Relaxed structures from a DFT study of gaseous Al(iPr)2; name: diisopropylaluminium

They can include metastable forms and fragments. An ion may have rearranged or come apart. Learned potentials proposed many of the starting structures.

The neutral form of Al(iPr)2 (1 Al, 6 C and 14 H atoms, doublet), relaxed in ωB97X-D3(BJ):
21
pbc="F F F"
Al -1.001 -0.2 -0.597
C 0.161 1.953 0.968
C -0.955 0.898 1.069
C -2.289 1.531 1.481
H -0.052 2.695 0.178
H 0.269 2.519 1.912
H 1.143 1.506 0.74
H -0.66 0.171 1.854
H -2.202 2.081 2.436
H -3.085 0.778 1.603
H -2.642 2.252 0.724
C 0.713 -1.848 -2.421
C 0.757 -0.938 -1.187
C 1.458 -1.628 -0.003
H 0.12 -2.758 -2.226
H 1.725 -2.178 -2.721
H 0.256 -1.346 -3.289
H 1.348 -0.034 -1.446
H 0.903 -2.523 0.33
H 2.473 -1.968 -0.277
H 1.56 -0.963 0.87

The cation of Al(iPr)2 (1 Al, 6 C and 14 H atoms, charge +1, singlet), relaxed in ωB97X-D3(BJ):
21
pbc="F F F"
Al 0.288 -0.447 -0.152
C 1.479 0.217 2.378
C 1.789 0.23 0.865
C 2.21 1.628 0.361
H 2.364 0.562 2.935
H 0.65 0.897 2.635
H 1.229 -0.788 2.755
H 2.617 -0.479 0.669
H 2.485 1.634 -0.706
H 3.093 1.968 0.926
H 1.418 2.378 0.517
C -1.537 -0.137 -2.354
C -1.263 -1.052 -1.14
C -2.489 -1.18 -0.21
H -0.684 -0.083 -3.05
H -1.796 0.89 -2.047
H -2.395 -0.53 -2.921
H -0.996 -2.06 -1.512
H -2.319 -1.873 0.63
H -3.345 -1.569 -0.785
H -2.796 -0.206 0.205

The anion of Al(iPr)2 (1 Al, 6 C and 14 H atoms, charge -1, singlet), relaxed in ωB97X-D3(BJ):
21
pbc="F F F"
Al -1.143 -0.537 -0.509
C -0.686 2.152 0.556
C -0.815 0.725 1.106
C -1.895 0.667 2.188
H -1.61 2.462 0.029
H -0.507 2.911 1.348
H 0.142 2.241 -0.171
H 0.158 0.447 1.561
H -1.728 1.391 3.016
H -1.968 -0.339 2.639
H -2.892 0.887 1.76
C 1.039 -1.068 -2.569
C 0.841 -0.714 -1.094
C 1.493 -1.774 -0.197
H 0.508 -2.005 -2.823
H 2.107 -1.213 -2.847
H 0.627 -0.289 -3.235
H 1.341 0.256 -0.892
H 0.989 -2.755 -0.307
H 2.566 -1.945 -0.432
H 1.434 -1.503 0.873
